Relaxed structures: P63/mmc TaS2(0001) on R-3m NaInSe2(10-14)

10 cells of TaS2(0001) on 3 of NaInSe2(10-14), with [5-4-10] along [3-2-1-1]; the film is strained by +4.6% and −1.1% in the plane and −1.2% along its normal. The learned potential PET-MAD placed the film on the substrate, for up to three pairs of terminations. DFT then relaxed up to 6 Å on each side of the interface, with the rest of the substrate held and the rest of the film rigid, and the same atoms of each slab alone.

The interface (24 In, 24 Na, 40 S, 48 Se and 20 Ta atoms), relaxed in r2SCAN+rVV10:
156
Lattice="3.9795 8.2879 0 -7.959 8.2879 0 0 0 46.08" pbc="T T F"
Se -3.973 5.413 6.743
Se 0.006 5.413 6.743
Se -3.973 13.701 6.743
Na -1.984 3.137 6.956
Na -5.964 11.424 6.956
Na -1.984 11.424 6.956
Se -0.001 0.827 7.071
Se -3.981 9.115 7.071
Se -0.001 9.115 7.071
In -5.964 7.156 7.24
In -1.985 7.156 7.24
In 1.995 7.156 7.24
In 0.001 0.967 9.834
Na -3.979 5.081 9.775
Na 0 5.081 9.775
In -3.979 9.254 9.834
In 0.001 9.255 9.834
Na -3.979 13.369 9.775
Se -1.989 2.865 9.94
Se -5.97 7.309 9.891
Se -1.99 7.309 9.891
Se 1.989 7.309 9.891
Se -5.969 11.153 9.94
Se -1.989 11.153 9.94
Se 0 0.954 12.622
Se -3.979 9.242 12.622
Se 0 9.242 12.622
In -1.99 2.878 12.721
Na -5.969 7.022 12.721
Na -1.99 7.022 12.721
Na 1.99 7.022 12.721
In -5.969 11.166 12.721
In -1.99 11.166 12.721
Se -3.979 4.801 12.82
Se 0 4.801 12.82
Se -3.979 13.089 12.82
Se -1.99 2.865 15.49
Se -5.969 11.153 15.49
Se -1.99 11.153 15.49
Na 0 0.645 15.589
In -3.979 4.789 15.589
In 0 4.789 15.589
Na -3.979 8.933 15.589
Na 0 8.933 15.589
In -3.979 13.077 15.589
Se -5.969 6.712 15.688
Se -1.99 6.712 15.688
Se 1.99 6.712 15.688
Se -3.979 4.776 18.358
Se 0 4.776 18.358
Se -3.979 13.064 18.358
Na -1.99 2.556 18.457
In -5.969 6.699 18.457
In -1.99 6.699 18.457
In 1.99 6.699 18.457
Na -5.969 10.843 18.457
Na -1.99 10.843 18.457
Se 0 0.335 18.556
Se -3.979 8.623 18.556
Se 0 8.623 18.556
Se -5.969 6.687 21.226
Se -1.99 6.687 21.226
Se 1.99 6.687 21.226
In 0 0.322 21.325
Na -3.979 4.466 21.325
Na 0 4.466 21.325
In -3.979 8.61 21.325
In 0 8.61 21.325
Na -3.979 12.754 21.325
Se -1.99 2.246 21.424
Se -5.969 10.534 21.424
Se -1.99 10.534 21.424
Se 0.003 0.301 24.115
Se -3.974 8.594 24.12
Se -0.008 8.594 24.124
In -1.988 2.186 24.21
Se -3.973 4.148 24.165
Se -0.005 4.145 24.16
Na 1.985 6.398 24.239
In -5.967 10.479 24.21
In -1.993 10.489 24.214
Se -3.98 12.442 24.151
Na -5.963 6.4 24.252
Na -1.991 6.395 24.291
In -3.977 4.247 26.82
In 0.005 4.236 26.813
In -3.975 12.576 26.799
Se -1.992 2.292 26.957
Se -5.963 10.612 26.961
Se -2.007 10.626 26.975
Se 1.976 6.039 27.154
Se -1.969 14.332 27.174
Se -1.975 5.984 27.255
Na 0.004 8.333 27.537
Na -0.013 0.044 27.59
Na -3.991 8.346 27.632
S 0.656 2.784 30.303
S -2.529 3.617 30.31
S -0.136 6.108 30.323
S -3.342 6.939 30.335
S -6.528 7.755 30.327
S 2.244 8.561 30.319
S -0.925 9.394 30.318
S -4.108 10.232 30.316
S -1.736 12.715 30.318
S -4.9 13.541 30.329
Ta 0.128 0.893 31.866
Ta -0.653 4.169 31.851
Ta -3.858 4.989 31.854
Ta 1.731 6.627 31.871
Ta -1.455 7.478 31.87
Ta -4.667 8.34 31.875
Ta 0.938 10.002 31.855
Ta -2.248 10.824 31.855
Ta -5.454 11.645 31.854
Ta -3.047 14.106 31.869
S 0.656 2.784 33.396
S -2.525 3.615 33.389
S -0.149 6.089 33.4
S -3.339 6.923 33.388
S -6.526 7.75 33.393
S 2.239 8.572 33.38
S -0.933 9.405 33.377
S -4.114 10.242 33.385
S -1.73 12.719 33.404
S -4.911 13.54 33.41
S -1.226 2.169 36.39
S 1.162 4.656 36.39
S -2.022 5.485 36.39
S -5.205 6.313 36.39
S 0.366 7.971 36.39
S -2.818 8.8 36.39
S -6.001 9.629 36.39
S -0.43 11.286 36.39
S -3.614 12.115 36.39
S -4.409 15.43 36.39
Ta 0.1 0.771 37.915
Ta -0.696 4.086 37.915
Ta -3.88 4.915 37.915
Ta 1.692 6.572 37.915
Ta -1.492 7.401 37.915
Ta -4.675 8.23 37.915
Ta 0.896 9.887 37.915
Ta -2.288 10.716 37.915
Ta -5.471 11.545 37.915
Ta -3.084 14.031 37.915
S -1.223 2.174 39.454
S 1.165 4.66 39.454
S -2.019 5.489 39.454
S -5.203 6.318 39.454
S 0.369 7.976 39.454
S -2.815 8.804 39.454
S -5.998 9.633 39.454
S -0.427 11.291 39.454
S -3.611 12.12 39.454
S -4.407 15.435 39.454

The strained slab of P63/mmc TaS2(0001) alone (40 S and 20 Ta atoms), relaxed in r2SCAN+rVV10:
60
Lattice="3.9795 8.2879 0 -7.959 8.2879 0 0 0 22.4" pbc="T T F"
S 0.643 2.707 6.641
S -2.541 3.535 6.641
S -0.153 6.021 6.64
S -3.337 6.851 6.641
S -6.521 7.679 6.641
S 2.235 8.508 6.641
S -0.95 9.337 6.641
S -4.133 10.165 6.641
S -1.745 12.652 6.641
S -4.929 13.481 6.641
Ta 0.125 0.791 8.181
Ta -0.672 4.107 8.181
Ta -3.855 4.935 8.181
Ta 1.715 6.593 8.181
Ta -1.467 7.421 8.181
Ta -4.652 8.25 8.181
Ta 0.92 9.907 8.181
Ta -2.263 10.737 8.181
Ta -5.447 11.565 8.181
Ta -3.059 14.051 8.181
S 0.643 2.71 9.713
S -2.54 3.538 9.713
S -0.152 6.025 9.714
S -3.336 6.854 9.713
S -6.52 7.682 9.713
S 2.236 8.511 9.713
S -0.949 9.34 9.713
S -4.132 10.169 9.713
S -1.744 12.655 9.713
S -4.928 13.484 9.713
S -1.236 2.107 12.697
S 1.152 4.593 12.697
S -2.031 5.422 12.697
S -5.215 6.251 12.697
S 0.356 7.908 12.697
S -2.827 8.737 12.697
S -6.011 9.566 12.697
S -0.44 11.224 12.697
S -3.623 12.052 12.697
S -4.419 15.368 12.697
Ta 0.09 0.708 14.222
Ta -0.706 4.023 14.222
Ta -3.889 4.852 14.222
Ta 1.682 6.51 14.222
Ta -1.501 7.338 14.222
Ta -4.685 8.167 14.222
Ta 0.886 9.825 14.222
Ta -2.297 10.653 14.222
Ta -5.481 11.482 14.222
Ta -3.093 13.969 14.222
S -1.233 2.111 15.762
S 1.155 4.598 15.762
S -2.029 5.427 15.762
S -5.212 6.255 15.762
S 0.359 7.913 15.762
S -2.825 8.742 15.762
S -6.008 9.571 15.762
S -0.437 11.228 15.762
S -3.62 12.057 15.762
S -4.416 15.372 15.762
